Relaxed structures: Fdd2 TiP2S6(100) on I-4 Cu2ZnSnS4(100)

1 cell of TiP2S6(100) on 2 of Cu2ZnSnS4(100), with [010] along [010]; the film is strained by +2.2% and −2.5% in the plane and +0.7% along its normal. The learned potential PET-MAD placed the film on the substrate, for up to three pairs of terminations. DFT then relaxed up to 6 Å on each side of the interface, with the rest of the substrate held and the rest of the film rigid, and the same atoms of each slab alone.

The strained slab of Fdd2 TiP2S6(100) alone (20 P, 60 S and 10 Ti atoms), relaxed in r2SCAN+rVV10:
90
Lattice="-10.7916 0 0 -5.3958 -10.7689 0 0 0 34.56" pbc="T T F"
S -11.238 -7.447 6.764
S -12.194 -10.761 7.049
P -11.398 -8.982 7.885
S -3.942 -2.188 8.269
S -14.766 -8.667 8.731
S -4.561 -5.477 8.69
Ti -5.8 -0.825 8.931
S -9.782 -9.702 8.963
P -4.803 -3.612 9.42
P -12.915 -8.861 9.531
S -6.648 -2.927 9.878
S -6.685 -7.481 10.376
S -12.7 -10.664 10.532
Ti -4.271 -7.082 10.54
S -12.641 -7.258 10.73
S -12.488 -3.454 10.733
S -1.271 -0.059 10.724
P -3.633 -3.619 11.304
P -6.285 -9.028 11.6
S -4.184 -5.332 12.243
S -4.432 -8.718 12.351
S -9.96 -2.083 12.351
S -4.029 -1.973 12.41
Ti -1.576 -1.739 12.466
S -9.536 -8.789 12.602
S -9.941 -5.44 12.651
P -7.666 -9.043 13.322
P -10.375 -3.659 13.542
S -1.813 -0.041 14.225
S -12.102 -7.453 14.291
S -12.233 -3.41 14.271
Ti -9.694 -7.112 14.399
S -7.284 -7.457 14.505
S -7.149 -3.407 14.515
S -6.761 -0.042 14.564
P -9.002 -3.656 15.259
P -11.701 -9.043 15.459
S -9.474 -5.419 16.149
S -9.847 -8.788 16.199
S -4.577 -2.072 16.213
Ti -6.985 -1.734 16.316
S -14.928 -8.793 16.448
S -9.398 -2.063 16.426
S -4.52 -5.426 16.489
P -13.07 -9.043 17.177
P -4.98 -3.659 17.386
S -6.706 -7.453 18.135
S -6.837 -3.41 18.115
S -7.208 -0.041 18.069
Ti -4.299 -7.112 18.243
S -12.68 -7.457 18.349
S -1.753 -3.407 18.359
S -1.365 -0.042 18.408
P -3.606 -3.656 19.103
P -6.305 -9.043 19.303
S -4.451 -8.788 20.043
S -4.079 -5.419 19.993
S -9.973 -2.072 20.057
Ti -1.589 -1.734 20.16
S -9.533 -8.793 20.292
S -9.916 -5.426 20.333
S -4.002 -2.063 20.27
P -7.675 -9.043 21.021
P -10.375 -3.659 21.23
S -12.242 -3.424 21.944
S -1.826 -0.051 21.913
S -12.119 -7.369 22.131
Ti -9.675 -7.107 22.094
S -7.266 -7.459 22.204
S -7.159 -3.346 22.22
S -12.303 -10.717 22.303
P -9.007 -3.647 22.971
P -11.717 -9.014 23.231
S -9.79 -8.856 23.808
S -9.406 -5.44 23.849
S -4.569 -1.894 23.828
S -4.645 -5.298 24.012
Ti -6.979 -1.692 24.017
S -9.402 -2.089 24.18
S -14.73 -8.328 24.667
P -4.854 -3.509 25.008
P -12.878 -8.999 25.133
Ti -3.124 -6.229 25.619
S -12.513 -4.308 25.582
S -6.701 -3.313 25.803
S -7.24 -0.086 25.875
S -12.034 -7.569 26.279
P -3.325 -3.618 26.658
S -4.107 -5.383 27.511
S -3.182 -2.062 27.747

The interface (36 Cu, 20 P, 132 S, 18 Sn, 10 Ti and 18 Zn atoms), relaxed in r2SCAN+rVV10:
234
Lattice="-10.7916 0 0 -5.3958 -10.7689 0 0 0 60.48" pbc="T T F"
S -8.948 -5.972 7.636
S -3.553 -5.972 7.636
S -12.818 -4.495 7.74
S -7.422 -4.495 7.74
Sn -8.668 -2.428 8.85
Sn -3.272 -2.428 8.85
Zn -10.8 -5.245 9.025
Zn -5.405 -5.245 9.025
Cu -13.923 -7.44 9.225
Cu -8.528 -7.44 9.225
Cu -10.445 -0.374 9.615
Cu -5.049 -0.374 9.615
S -14.688 -9.36 10.158
S -9.293 -9.36 10.158
S -12.119 -6.691 10.311
S -6.723 -6.691 10.311
S -6.783 -1.472 10.323
S -1.387 -1.472 10.323
S -9.54 -4.029 10.534
S -4.144 -4.029 10.534
Cu -13.482 -5.399 11.629
Cu -8.086 -5.399 11.629
Zn -8.018 -0.018 11.622
Zn -2.622 -0.018 11.622
Sn -10.755 -8.089 11.713
Sn -5.36 -8.089 11.713
Cu -10.842 -2.651 11.776
Cu -5.447 -2.651 11.776
S -12.122 -4.102 12.981
S -6.726 -4.102 12.981
S -9.498 -1.248 12.991
S -4.102 -1.248 12.991
S -12.176 -9.48 13.107
S -6.781 -9.48 13.107
S -9.333 -6.686 13.089
S -3.938 -6.686 13.089
Cu -13.489 -8.077 14.386
Cu -8.094 -8.077 14.386
Zn -10.792 -5.385 14.386
Zn -5.396 -5.385 14.386
Sn -8.094 -2.692 14.386
Sn -2.698 -2.692 14.386
Cu -5.396 0 14.386
Cu 0 0 14.386
S -14.795 -9.469 15.656
S -9.399 -9.469 15.656
S -12.219 -6.684 15.691
S -6.823 -6.684 15.691
S -9.486 -4.085 15.813
S -4.091 -4.085 15.813
S -6.666 -1.3 15.779
S -1.27 -1.3 15.779
Sn -10.792 -8.077 17.084
Sn -5.396 -8.077 17.084
Cu -8.094 -5.385 17.084
Cu -2.698 -5.385 17.084
Cu -10.792 -2.692 17.084
Cu -5.396 -2.692 17.084
Zn -8.094 0 17.084
Zn -2.698 0 17.084
S -12.097 -4.085 18.354
S -6.701 -4.085 18.354
S -9.521 -1.3 18.389
S -4.125 -1.3 18.389
S -12.184 -9.469 18.511
S -6.789 -9.469 18.511
S -9.364 -6.684 18.477
S -3.968 -6.684 18.477
Cu -13.489 -8.077 19.782
Cu -8.094 -8.077 19.782
Zn -10.792 -5.385 19.782
Zn -5.396 -5.385 19.782
Sn -8.094 -2.692 19.782
Sn -2.698 -2.692 19.782
Cu -5.396 0 19.782
Cu 0 0 19.782
S -14.795 -9.469 21.052
S -9.399 -9.469 21.052
S -12.219 -6.684 21.087
S -6.823 -6.684 21.087
S -9.486 -4.085 21.209
S -4.091 -4.085 21.209
S -6.666 -1.3 21.175
S -1.27 -1.3 21.175
Sn -10.792 -8.077 22.48
Sn -5.396 -8.077 22.48
Cu -8.094 -5.385 22.48
Cu -2.698 -5.385 22.48
Cu -10.792 -2.692 22.48
Cu -5.396 -2.692 22.48
Zn -8.094 0 22.48
Zn -2.698 0 22.48
S -12.097 -4.085 23.75
S -6.701 -4.085 23.75
S -9.521 -1.3 23.785
S -4.125 -1.3 23.785
S -12.184 -9.469 23.907
S -6.789 -9.469 23.907
S -9.364 -6.684 23.872
S -3.968 -6.684 23.872
Cu -13.489 -8.077 25.178
Cu -8.094 -8.077 25.178
Zn -10.792 -5.385 25.178
Zn -5.396 -5.385 25.178
Sn -8.094 -2.692 25.178
Sn -2.698 -2.692 25.178
Cu -5.396 0 25.178
Cu 0 0 25.178
S -14.784 -9.492 26.415
S -9.396 -9.494 26.484
S -12.243 -6.679 26.476
S -6.816 -6.712 26.464
S -9.514 -4.08 26.574
S -4.072 -4.077 26.595
S -6.663 -1.267 26.558
S -1.29 -1.285 26.578
Cu -8.137 -5.399 27.808
Sn -10.873 -8.137 27.871
Sn -5.338 -8.075 27.853
Cu -13.436 -5.294 27.914
Cu -10.835 -2.741 27.865
Cu -5.328 -2.623 27.868
Zn -8.168 -0.039 27.9
Zn -2.747 -0.052 27.973
S -6.751 -4.004 28.92
S -9.474 -1.454 29.116
S -9.442 -6.7 29.153
S -3.963 -6.625 29.196
S -12.068 -4.053 29.223
S -3.982 -1.459 29.298
S -12.348 -9.396 29.415
S -6.758 -9.437 29.362
Cu -5.742 -0.367 29.94
Cu -7.705 -7.606 30.218
Cu -16.051 -10.752 30.354
Zn -5.601 -5.325 30.372
Zn -10.722 -5.321 30.598
Sn -7.58 -2.355 30.67
Cu -13.299 -7.761 30.786
Sn -2.377 -2.61 31.063
S -7.407 -6.066 31.749
S -3.978 -4.455 31.723
S -8.81 -4.491 31.779
S -4.345 -8.063 32.033
S -11.944 -6.529 32.13
S -9.87 -0.68 32.292
P -15.345 -9.704 33.334
Ti -3.17 -6.175 33.261
S -11.74 -10.137 33.56
S -5.58 -2.469 33.993
S -5.524 -5.984 34.16
S -6.105 -9.415 34.443
P -13.45 -9.582 34.527
P -4.913 -4.216 34.889
S -2.89 -4.383 35.016
S -13.475 -7.665 35.187
S -3.51 -0.223 35.455
Ti -5.908 -0.659 35.626
S -8.706 -7.626 35.858
S -8.088 -4.337 35.852
S -8.286 -0.23 35.965
P -9.223 -9.42 36.684
P -6.249 -4.072 36.681
S -11.133 -9.629 37.304
S -10.844 -5.62 37.431
S -5.924 -2.239 37.493
Ti -8.427 -5.971 37.635
S -5.977 -9.704 37.775
S -10.96 -2.288 37.794
S -6.002 -5.64 37.922
P -7.863 -9.46 38.454
P -10.532 -4.07 38.687
S -8.303 -7.689 39.37
S -8.674 -4.32 39.416
S -8.806 -0.276 39.435
Ti -0.422 -0.618 39.544
S -2.832 -0.273 39.649
S -14.147 -7.688 39.709
S -2.967 -4.322 39.66
P -11.905 -4.074 40.403
P -14.602 -9.455 40.603
S -5.665 -9.71 41.344
S -11.433 -2.311 41.294
S -5.539 -5.657 41.358
Ti -3.131 -5.996 41.461
S -11.375 -9.705 41.593
S -11.509 -5.667 41.571
S -5.595 -2.304 41.634
P -13.233 -9.455 42.322
P -5.136 -4.07 42.531
S -13.699 -7.689 43.214
S -3.279 -4.32 43.26
S -3.41 -0.276 43.279
Ti -5.817 -0.618 43.388
S -8.362 -4.322 43.504
S -8.228 -0.273 43.493
S -8.751 -7.688 43.553
P -6.51 -4.074 44.247
P -9.207 -9.455 44.447
S -6.037 -2.311 45.138
S -11.061 -9.71 45.188
S -10.935 -5.657 45.202
Ti -8.527 -5.996 45.305
S -5.979 -9.705 45.437
S -6.114 -5.667 45.415
S -10.991 -2.304 45.478
P -7.837 -9.455 46.166
P -10.532 -4.07 46.375
S -8.29 -7.678 47.058
S -8.666 -4.306 47.088
Ti -0.441 -0.622 47.238
S -8.789 -0.36 47.275
S -2.85 -0.271 47.349
S -14 -7.782 47.448
S -2.957 -4.384 47.364
P -11.901 -4.083 48.116
P -14.586 -9.485 48.375
S -5.722 -9.643 48.952
S -5.547 -5.835 48.972
S -11.501 -2.289 48.994
Ti -3.137 -6.038 49.161
S -5.471 -2.432 49.157
S -11.505 -5.641 49.325
S -11.574 -10.171 49.812
P -5.261 -4.221 50.153
P -13.425 -9.5 50.278
S -8.395 -3.422 50.727
Ti -6.992 -1.501 50.763
S -3.415 -4.417 50.948
S -13.667 -7.644 51.02
S -8.874 -0.161 51.424
P -6.791 -4.112 51.802
S -6.009 -2.346 52.655
S -6.934 -5.668 52.891
